Relaxed point defects in Ti2InN (P63/mmc)

Each is one defect in a periodic cell, named by the atoms that it adds and removes. Nearby atoms may have rearranged, and its site needn't be the most stable one. Unless it was free, the lattice is the bulk crystal's, which may come from another functional.

One In vacancy (In23N24Ti48), relaxed in PBEsol:
95
Lattice="-9.1572 -5.2869 0 9.1572 -5.2869 0 0 0 13.8886" pbc="T T T"
N -6.116 -5.281 0.016
N -3.054 -5.286 0.009
N 0 -5.299 0.016
N 3.054 -5.286 0.009
N 6.116 -5.281 0.016
N -4.577 -2.642 0.009
N -1.526 -2.646 0.009
N 1.526 -2.646 0.009
N 4.577 -2.642 0.009
Ti -1.519 -9.689 1.074
Ti 1.519 -9.689 1.074
Ti -3.048 -7.052 1.1
Ti 0 -7.057 1.074
Ti 3.048 -7.052 1.1
Ti -4.577 -4.404 1.105
Ti -1.528 -4.405 1.105
Ti 1.528 -4.405 1.105
Ti 4.577 -4.404 1.105
Ti -3.052 -1.764 1.105
Ti 0 -1.757 1.1
Ti 3.052 -1.764 1.105
In -2.923 -8.81 3.472
In 2.923 -8.81 3.472
In -1.462 -6.281 3.472
In 1.462 -6.281 3.472
In -4.572 -6.172 3.472
In 4.572 -6.172 3.472
In -7.697 -6.056 3.472
In 7.697 -6.056 3.472
In -3.052 -3.525 3.472
In 0 -3.517 3.472
In 3.052 -3.525 3.472
Ti -3.048 -7.052 5.845
Ti 3.048 -7.052 5.845
Ti -4.577 -4.404 5.84
Ti -1.528 -4.405 5.84
Ti 1.528 -4.405 5.84
Ti 4.577 -4.404 5.84
Ti -3.052 -1.764 5.84
Ti 0 -1.757 5.845
Ti 3.052 -1.764 5.84
Ti -1.519 -9.689 5.87
Ti 1.519 -9.689 5.87
Ti 0 -7.057 5.87
N -6.116 -5.281 6.929
N -3.054 -5.286 6.935
N 0 -5.299 6.929
N 3.054 -5.286 6.935
N 6.116 -5.281 6.929
N -4.577 -2.642 6.935
N -1.526 -2.646 6.935
N 1.526 -2.646 6.935
N 4.577 -2.642 6.935
N -1.533 -7.926 6.954
N 1.533 -7.926 6.954
N 0 -0.008 6.954
Ti 0 -8.812 8.04
Ti -4.582 -6.166 8.035
Ti -1.532 -6.163 8.042
Ti 1.532 -6.163 8.042
Ti 4.582 -6.166 8.035
Ti -6.097 -3.522 8.042
Ti -3.052 -3.525 8.036
Ti 0 -3.528 8.035
Ti 3.052 -3.525 8.036
Ti 6.097 -3.522 8.042
Ti -1.528 -0.889 8.042
Ti 1.528 -0.889 8.042
In -3.056 -7.047 10.416
In 0 -7.049 10.416
In 3.056 -7.047 10.416
In -7.631 -4.406 10.416
In -4.577 -4.408 10.416
In -1.526 -4.403 10.416
In 1.526 -4.403 10.416
In 4.577 -4.408 10.416
In 7.631 -4.406 10.416
In -3.055 -1.763 10.416
In 0 -1.767 10.416
In 3.055 -1.763 10.416
Ti 0 -8.812 12.793
Ti -4.582 -6.166 12.798
Ti -1.532 -6.163 12.791
Ti 1.532 -6.163 12.791
Ti 4.582 -6.166 12.798
Ti -6.097 -3.522 12.791
Ti -3.052 -3.525 12.797
Ti 0 -3.528 12.798
Ti 3.052 -3.525 12.797
Ti 6.097 -3.522 12.791
Ti -1.528 -0.889 12.791
Ti 1.528 -0.889 12.791
N -1.533 -7.926 13.879
N 1.533 -7.926 13.879
N 0 -0.008 13.879
